Relaxed point defects in AsV3Ag4Hg4O16 (Pm)

Each is one defect in a periodic cell, named by the atoms that it adds and removes. Nearby atoms may have rearranged, and its site needn't be the most stable one. Unless it was free, the lattice is the bulk crystal's, which may come from another functional.

As in place of one O atom (Ag16As5Hg16O63V12, charge -1), loosely relaxed in r2SCAN:
112
Lattice="-10.1851 -7.1687 -0.0216 10.1851 -7.1687 0.0216 0.0038 -7.1687 10.8928" pbc="T T T"
Hg -0.043 -12.533 0.044
Hg -0.042 -8.977 0.043
V 6.912 -7.192 0.11
V -3.264 -7.14 0.087
Ag -3.512 -3.58 0.179
O 8.645 -7.183 0.378
O -1.531 -7.15 0.357
O -3.921 -8.55 0.791
O 6.262 -5.779 0.816
O -1.498 -10.753 0.887
O 6.262 -8.58 0.889
O -3.914 -5.752 0.867
O -1.317 -3.583 1.216
O 3.571 -3.583 1.515
O 3.93 -10.756 1.612
O -8.93 -8.668 1.717
O 1.257 -5.675 1.74
O 1.174 -13.011 1.881
O 1.175 -8.501 1.88
O -6.666 -7.189 2.301
O 3.521 -7.154 2.323
As 1.802 -14.437 2.549
V -2.073 -10.755 2.548
Ag 1.738 -10.756 2.534
As 1.803 -7.075 2.55
Hg -5.233 -8.964 2.639
Hg -5.032 -5.379 2.748
Hg 4.951 -5.376 2.662
Ag -1.488 -14.382 2.776
Hg 5.151 -8.961 2.772
Ag -1.483 -7.129 2.777
Ag 1.494 -3.587 2.791
O -3.856 -10.752 2.872
V -1.734 -3.584 2.876
O 6.71 -10.751 3.192
O -1.533 -12.164 3.299
O -1.531 -9.347 3.299
O 9.085 -9.325 3.634
O -1.103 -5.014 3.611
O 6.397 -7.204 3.904
O -3.786 -7.136 3.881
O 1.458 -14.536 4.205
O 1.457 -6.977 4.206
O -6.272 -12.159 4.627
O -6.27 -9.359 4.628
O 4.041 -12.206 4.684
O 4.043 -9.311 4.686
As 1.206 -10.758 4.922
O -8.639 -10.758 5.126
Ag -3.579 -10.755 5.264
Ag 3.521 -14.369 5.434
Hg -0.221 -12.641 5.438
V -6.897 -10.759 5.384
Hg -0.218 -8.87 5.437
Ag 3.521 -7.148 5.432
Hg 0.054 -16.122 5.52
V -3.316 -14.338 5.536
V 3.584 -10.759 5.458
Ag 6.674 -10.754 5.546
V -3.317 -7.178 5.536
Hg 0.051 -5.389 5.519
O -1.544 -14.323 5.782
O -1.544 -7.191 5.782
O -3.862 -15.748 6.336
O -3.949 -12.93 6.254
O -3.957 -8.582 6.254
O 6.33 -12.933 6.356
O 8.859 -10.752 6.594
O -1.767 -10.748 6.713
O -6.417 -10.761 7.051
O 4.061 -10.759 7.098
O 1.303 -15.841 7.372
O -8.89 -12.841 7.352
O 1.109 -13.041 7.562
O 1.117 -8.473 7.557
O 3.544 -14.358 7.828
O -6.641 -14.315 7.807
Ag 1.584 -10.757 7.768
Hg -5.109 -12.519 8.145
Hg -5.119 -8.993 8.142
Hg -4.983 -16.069 8.238
As 1.845 -14.427 8.17
Ag -1.435 -14.326 8.232
Ag -1.44 -7.175 8.231
As 1.845 -7.085 8.169
V -1.75 -17.922 8.256
Ag 1.581 -17.926 8.333
Hg 5.204 -12.606 8.26
V -1.971 -10.749 8.39
O 6.705 -10.752 8.545
O -3.7 -10.749 8.762
O -1.117 -19.35 8.967
O -1.116 -16.493 8.967
O -1.274 -12.176 9.077
O -1.273 -9.321 9.076
O 6.469 -14.391 9.319
O -3.709 -14.279 9.298
O 1.528 -14.532 9.846
O -8.66 -14.151 9.823
O -6.239 -16.509 10.008
O -6.285 -12.156 10.046
O 3.943 -12.167 10.032
O 3.898 -16.53 10.066
O 1.53 -10.754 10.296
V 3.237 -10.753 10.716
O 1.579 -17.927 10.757
Ag 3.766 -14.355 10.827
Ag -6.418 -14.326 10.807
Hg 0.077 -12.575 10.769
Hg 0.073 -8.93 10.77
Ag -3.74 -17.918 10.861
V 3.338 -17.928 10.863

As in place of one O atom (Ag16As5Hg16O63V12, charge +2, atomic moments summing to 0.8 μB), loosely relaxed in r2SCAN:
112
Lattice="-10.1851 -7.1687 -0.0216 10.1851 -7.1687 0.0216 0.0038 -7.1687 10.8928" pbc="T T T"
Ag -3.595 -10.744 0.016
V 3.289 -10.724 0.016
Hg -0.018 -5.448 0.036
V 6.848 -7.234 0.118
Ag -3.718 -3.733 0.232
O 8.601 -7.246 0.32
V -3.374 -7.133 0.279
O -1.621 -7.156 0.448
O -3.976 -8.634 0.893
O 6.253 -8.641 0.865
O 6.248 -5.825 0.897
O -1.478 -11.061 1.014
O -4.034 -5.83 1.17
O -1.375 -3.656 1.185
O -6.518 -10.607 1.608
O 1.342 -8.534 1.588
O 3.764 -10.709 1.723
O 1.163 -12.906 1.817
O -9.106 -8.572 1.829
O 1.296 -5.697 1.766
O -6.721 -7.169 2.155
O 3.534 -7.149 2.362
As 1.777 -14.339 2.509
As 1.812 -7.16 2.497
Hg 5.05 -5.301 2.616
Ag -1.703 -14.499 2.696
V -1.792 -10.96 2.689
Ag 1.468 -10.711 2.664
Hg -5.107 -8.941 2.747
Ag -1.329 -7.289 2.738
Ag 1.504 -3.556 2.744
Hg 4.992 -8.998 2.801
V -1.805 -3.68 2.845
Hg 4.802 -12.518 3.104
O -3.49 -10.784 3.076
O 6.631 -10.784 3.131
O -0.926 -9.569 3.211
O -1.214 -12.376 3.535
O 8.996 -9.431 3.636
O -1.164 -5.097 3.613
O -3.337 -7.66 3.905
O 6.387 -7.388 3.977
O 1.301 -7.259 4.105
O 1.525 -14.32 4.199
O -6.1 -11.889 4.477
O -6.252 -9.087 4.631
O 3.719 -9.019 4.818
O 1.392 -10.581 5.014
O -8.552 -10.689 5.051
Ag 3.598 -13.95 5.207
Ag 3.793 -6.798 5.243
Hg -0.047 -12.696 5.304
V -6.831 -10.565 5.314
Ag 6.897 -10.277 5.328
Hg 0.105 -5.437 5.337
Hg 0.016 -16.142 5.402
Ag -3.64 -10.786 5.391
Hg -0.455 -9.297 5.385
V -3.012 -7.465 5.538
V -3.351 -14.374 5.621
O -1.632 -14.456 5.89
As 5.142 -12.061 5.867
V 2.536 -9.604 5.876
O 6.668 -12.996 5.966
O -1.311 -7.41 5.983
O -3.957 -12.91 6.25
O -3.817 -8.678 6.424
O -4.03 -15.708 6.522
O -1.512 -10.963 6.609
O 8.784 -10.73 6.62
O 1.53 -8.438 6.944
O -6.392 -10.673 6.986
O 3.319 -10.578 6.992
O 1.151 -13.009 7.08
O 1.289 -5.664 7.148
O 1.136 -15.847 7.26
O 3.464 -14.39 7.516
O -6.542 -14.154 7.71
As 1.774 -14.398 7.88
As 1.948 -7.041 7.896
Ag 1.664 -17.922 8.245
Hg 5.064 -16.148 8.229
Hg -5.023 -12.451 8.228
V -1.764 -17.965 8.282
Ag -1.652 -14.354 8.269
V -1.801 -10.837 8.315
Ag -1.434 -7.188 8.348
Hg -4.986 -16.101 8.363
Hg 5.016 -12.618 8.401
Ag 1.494 -11.161 8.387
O 6.694 -10.892 8.59
O -3.51 -10.79 8.729
O -1.027 -19.369 8.945
O -1.041 -9.405 8.885
O -1.195 -16.519 9.061
O -1.091 -12.221 9.056
O 6.365 -14.353 9.327
O 1.462 -14.282 9.54
O -3.798 -14.189 9.49
O 1.398 -7.226 9.476
O -6.264 -16.496 9.994
O 3.911 -16.508 10.089
O -6.245 -12.11 10.137
O 3.867 -12.162 10.246
O 1.57 -17.938 10.603
O 1.515 -10.672 10.576
Ag -6.551 -14.3 10.722
Hg 0.053 -19.8 10.829
Hg -0.001 -16.096 10.807
Ag 3.571 -14.375 10.791
V 3.25 -10.686 10.86
Hg -0.072 -8.99 10.873

As in place of one Ag atom (Ag15As5Hg16O64V12, charge +2), loosely relaxed in r2SCAN:
112
Lattice="-10.1851 -7.1687 -0.0216 10.1851 -7.1687 0.0216 0.0038 -7.1687 10.8928" pbc="T T T"
Ag -3.428 -10.831 0.023
V 6.945 -7.156 0.114
V -3.311 -7.257 0.183
As -3.665 -3.384 0.349
O -1.582 -7.201 0.444
O 8.63 -7.138 0.452
O 6.329 -8.73 0.814
O -3.903 -8.711 0.893
O 6.222 -5.82 0.89
O -3.992 -5.889 0.996
O -1.966 -3.489 0.989
O -1.337 -10.784 1.271
O -6.396 -10.799 1.525
O 3.622 -10.692 1.513
O 1.153 -12.95 1.818
O -9.095 -8.636 1.841
O 1.161 -8.6 1.819
O 1.156 -5.75 1.811
O -6.741 -7.257 2.194
O 3.48 -7.153 2.216
As 1.765 -14.374 2.535
As 1.781 -7.177 2.521
Hg -5.096 -12.518 2.713
Ag 1.545 -10.775 2.734
Hg -5.094 -9.012 2.697
Hg 4.983 -8.9 2.731
Hg -5.175 -5.435 2.709
Ag 1.674 -3.616 2.698
Ag -1.618 -14.277 2.789
Ag -1.629 -7.217 2.787
V -1.956 -3.533 2.834
V -1.76 -10.771 2.937
O -3.493 -10.796 3.181
O 6.552 -10.668 3.228
O 8.961 -9.317 3.522
O -1.254 -4.954 3.455
O -1.125 -12.192 3.699
O -1.143 -9.338 3.689
O -3.764 -7.232 3.95
O 6.375 -7.157 3.951
O 1.419 -14.389 4.198
O 1.43 -7.127 4.181
O -6.269 -12.161 4.543
O 3.909 -12.173 4.506
O -6.252 -9.361 4.526
O 3.858 -9.335 4.575
O -8.664 -10.754 5.012
O 1.538 -10.788 5.105
Ag 3.643 -14.358 5.305
V -6.922 -10.755 5.288
V 3.276 -10.772 5.311
Ag 3.644 -7.153 5.311
Hg -0.035 -5.375 5.325
Hg -0.041 -16.122 5.377
Hg 0.05 -12.642 5.438
Hg 0.073 -8.888 5.406
Ag -3.637 -10.754 5.501
V -3.376 -14.335 5.61
Ag 6.613 -10.746 5.586
V -3.331 -7.184 5.61
O -1.646 -14.366 5.843
O -1.59 -7.14 5.827
O 6.227 -12.905 6.322
O -3.999 -12.922 6.419
O -3.977 -8.585 6.413
O 6.195 -8.599 6.352
O 8.858 -10.754 6.617
O -1.839 -10.699 6.938
O -6.466 -10.754 6.957
O 3.763 -10.781 6.964
O 1.19 -15.755 7.191
O 1.23 -8.609 7.206
O 1.197 -5.773 7.16
O 1.109 -12.914 7.292
O -6.668 -14.361 7.654
O 3.466 -14.288 7.673
As 1.821 -7.163 7.916
As 1.775 -14.351 7.953
Ag 1.473 -17.944 8.055
Hg 5.005 -16.141 8.13
Hg 5.107 -12.524 8.144
Ag -1.623 -14.319 8.205
Hg -5.133 -12.532 8.17
Ag 1.667 -10.751 8.16
Hg 5.102 -8.988 8.205
Ag -1.469 -7.126 8.157
V -1.725 -17.913 8.282
O 6.734 -10.764 8.585
V -1.711 -10.67 8.595
O -1.061 -19.32 9.039
O -1.107 -16.482 9.018
O -0.827 -9.259 9.047
O -1.039 -12.167 9.116
O 6.61 -14.305 9.347
O -3.716 -14.365 9.403
O -3.324 -10.478 9.488
O 1.448 -14.393 9.622
O -8.707 -14.291 9.562
O -6.212 -16.515 10.003
O 4.037 -16.489 9.998
O 4.029 -12.182 9.989
O -6.156 -12.131 9.988
O 1.592 -17.893 10.404
O 1.646 -10.81 10.521
V 3.301 -17.89 10.726
Ag -6.517 -14.321 10.714
Ag 3.641 -14.325 10.719
Hg 0.118 -12.672 10.842
V 3.372 -10.785 10.76
Hg 0.222 -8.853 10.842
Hg 0.063 -19.709 10.861
Hg -0.005 -16.132 10.877

As in place of one Hg atom (Ag16As5Hg15O64V12, charge +3), loosely relaxed in r2SCAN:
112
Lattice="-10.1851 -7.1687 -0.0216 10.1851 -7.1687 0.0216 0.0038 -7.1687 10.8928" pbc="T T T"
V 3.44 -11.04 0.07
Ag -3.417 -10.811 0.092
V 6.971 -7.241 0.214
V -3.423 -7.196 0.362
O 8.727 -7.27 0.47
O -1.731 -7.103 0.617
O 6.354 -5.809 0.902
O -3.972 -8.709 0.99
O 6.335 -8.617 1.077
O -4.245 -5.845 1.232
O -1.584 -3.731 1.172
O -1.319 -10.865 1.304
O 3.733 -3.683 1.496
O 1.188 -8.508 1.726
O -8.5 -8.434 1.685
O 1.128 -5.657 1.699
O 1.251 -12.825 1.827
O 4.045 -11.345 1.782
O 3.469 -7.062 2.204
O -6.439 -6.787 2.336
As 1.771 -7.052 2.449
As 1.984 -14.161 2.567
Ag 1.354 -10.645 2.647
Ag 1.565 -3.497 2.634
Hg -5.102 -12.53 2.717
Hg -5.16 -9.051 2.706
Hg 5.127 -8.909 2.748
Ag -1.552 -14.386 2.839
As 5.062 -12.539 2.755
V -2.038 -3.766 2.81
Ag -1.374 -7.258 2.892
V -1.754 -10.861 2.963
O 6.321 -11.239 3.125
O -3.488 -10.862 3.203
O 8.587 -9.465 3.586
O -1.188 -5.03 3.576
O -1.1 -12.269 3.731
O -1.1 -9.409 3.684
O -4.166 -6.638 3.71
O -3.743 -14.243 3.973
O 1.363 -7.089 4.097
O 1.559 -14.293 4.201
O 4.109 -12.153 4.248
O -6.33 -9.302 4.432
O 3.946 -9.279 4.444
O -6.372 -12.092 4.552
O 1.676 -10.806 4.958
O -8.75 -10.636 4.986
V 3.379 -10.757 5.137
V -6.993 -10.673 5.265
Ag 3.533 -7.118 5.273
Hg -0.103 -16.143 5.375
Ag 3.612 -14.282 5.415
V -3.49 -6.918 5.401
Hg -0.014 -5.359 5.439
Hg 0.059 -12.619 5.527
Ag -3.582 -10.625 5.55
Ag 6.646 -10.641 5.546
Hg -0.023 -8.93 5.468
V -3.31 -14.296 5.629
O -1.773 -7.036 5.578
O -1.568 -14.446 5.896
O -4.108 -8.365 6.004
O -3.858 -12.842 6.394
O 6.197 -12.795 6.437
O 6.145 -8.521 6.371
O -1.387 -10.706 6.649
O 8.794 -10.717 6.698
O 3.793 -10.808 6.779
O -6.508 -10.639 6.927
O 1.107 -8.556 7.237
O 1.194 -5.689 7.249
O 1.171 -15.779 7.279
O 1.327 -12.934 7.26
O -6.724 -14.372 7.623
O 3.556 -14.465 7.77
As 1.774 -7.137 7.949
As 1.827 -14.4 8.007
Hg -5.137 -12.521 8.083
Ag 1.701 -10.734 8.085
Ag -1.677 -7.203 8.071
Hg 5.035 -16.147 8.181
Hg 5.083 -8.973 8.183
Ag 1.619 -17.877 8.29
Ag -1.691 -14.365 8.303
Hg 5.118 -12.542 8.278
V -1.839 -10.695 8.301
V -1.757 -17.927 8.359
O -3.617 -10.585 8.519
O 6.706 -10.724 8.658
O -1.157 -19.399 9.032
O -1.264 -12.162 9.045
O -1.164 -9.316 9.039
O -1.094 -16.513 9.149
O 6.485 -14.474 9.45
O -8.748 -14.327 9.594
O -3.767 -14.288 9.595
O 1.49 -14.339 9.669
O -6.231 -12.321 9.922
O 3.856 -12.26 9.975
O 4.01 -9.436 9.982
O 4.163 -16.788 10.407
O 1.544 -10.668 10.476
O 1.743 -18.024 10.71
Ag 3.712 -14.508 10.728
V 3.286 -10.812 10.735
Ag -6.576 -14.48 10.754
Hg -0.044 -12.555 10.78
Ag -3.538 -10.738 10.847
Hg 0.03 -19.746 10.863
Hg 0.056 -16.069 10.858
Hg 0.135 -8.89 10.885

As in place of one Hg atom (Ag16As5Hg15O64V12, charge +1), loosely relaxed in r2SCAN:
112
Lattice="-10.1851 -7.1687 -0.0216 10.1851 -7.1687 0.0216 0.0038 -7.1687 10.8928" pbc="T T T"
Hg 0.045 -8.913 0.009
Ag -3.538 -10.657 0.104
V -3.329 -7.085 0.115
V 6.856 -7.163 0.215
O 8.586 -7.186 0.433
O -1.602 -7.137 0.393
O -3.935 -5.623 0.813
O -4.018 -8.465 0.897
O 6.253 -5.716 0.919
O 6.239 -8.574 1.028
O -1.353 -10.739 1.226
O -1.4 -3.67 1.236
O -6.444 -10.73 1.471
O 4.077 -11.133 1.668
O 1.253 -8.581 1.788
O 1.102 -5.736 1.799
O 1.062 -12.949 1.867
O -9.213 -8.62 1.896
O -6.817 -7.188 2.237
O 3.477 -7.062 2.247
As 1.785 -7.122 2.524
As 1.692 -14.375 2.575
As 5.12 -12.331 2.582
Ag 1.355 -10.764 2.647
Hg -5.108 -12.426 2.708
Ag -1.579 -7.198 2.733
Ag 1.638 -3.613 2.695
Ag -1.556 -14.341 2.784
Hg -5.094 -8.828 2.771
Hg 5.108 -8.839 2.807
V -1.952 -3.721 2.843
V -1.786 -10.725 2.895
O 6.39 -11.075 3.042
O -3.521 -10.669 3.142
O -1.093 -9.317 3.625
O -1.186 -12.154 3.656
O 8.642 -9.441 3.662
O -1.239 -5.039 3.652
O -3.716 -14.261 3.894
O -3.638 -7.175 3.955
O 1.37 -14.362 4.249
O 1.404 -7.125 4.179
O 4.07 -12.018 4.307
O -6.256 -12.055 4.549
O 3.887 -9.204 4.506
O -6.287 -9.251 4.572
O 1.612 -10.764 4.999
O -8.667 -10.697 5.04
V 3.339 -10.695 5.194
Ag 3.682 -14.138 5.268
V -6.919 -10.662 5.321
Ag 3.572 -7.038 5.348
Hg -0.042 -16.145 5.352
Hg 0.032 -8.907 5.45
Hg 0.022 -12.556 5.459
Ag -3.521 -10.704 5.504
Hg 0.008 -5.368 5.477
V -3.276 -14.321 5.557
Ag 6.609 -10.747 5.581
V -3.276 -7.15 5.625
O -1.536 -14.388 5.828
O -1.544 -7.12 5.934
O -3.873 -12.894 6.313
O -3.909 -8.571 6.346
O 6.228 -8.573 6.289
O 6.198 -12.889 6.359
O -1.324 -10.732 6.631
O 8.825 -10.731 6.688
O 3.79 -10.756 6.847
O -6.467 -10.694 6.99
O 1.175 -15.785 7.271
O 1.245 -12.938 7.257
O 1.217 -8.563 7.253
O 1.247 -5.701 7.294
O 3.525 -14.403 7.67
O -6.664 -14.33 7.703
As 1.826 -14.38 7.97
As 1.822 -7.146 7.999
Hg -5.057 -12.538 8.117
Ag 1.668 -10.749 8.088
Hg 5.119 -8.965 8.131
Hg 5.046 -16.154 8.191
Ag -1.567 -14.378 8.198
Hg 5.122 -12.542 8.192
V -1.741 -17.909 8.346
Ag 1.563 -17.878 8.271
V -1.769 -10.75 8.29
Ag -1.621 -7.188 8.272
O -3.516 -10.722 8.541
O 6.724 -10.71 8.656
O -1.158 -12.191 9.013
O -1.112 -19.356 9.056
O -1.052 -16.504 9.097
O -1.119 -9.349 9.066
O -3.73 -14.308 9.327
O 6.398 -14.401 9.444
O 1.506 -14.358 9.646
O -8.744 -14.345 9.636
O -6.277 -12.27 9.935
O 3.979 -9.385 9.937
O 3.966 -12.208 9.974
O 4.041 -16.678 10.179
O 1.595 -10.761 10.46
O 1.693 -18.001 10.745
V 3.328 -10.779 10.717
Ag -6.572 -14.441 10.798
Ag 3.676 -14.41 10.761
Hg 0.041 -12.583 10.798
Hg -0.017 -19.754 10.888
V 3.404 -18.099 10.864
Ag -3.416 -10.627 10.863
Hg 0.045 -8.952 10.86
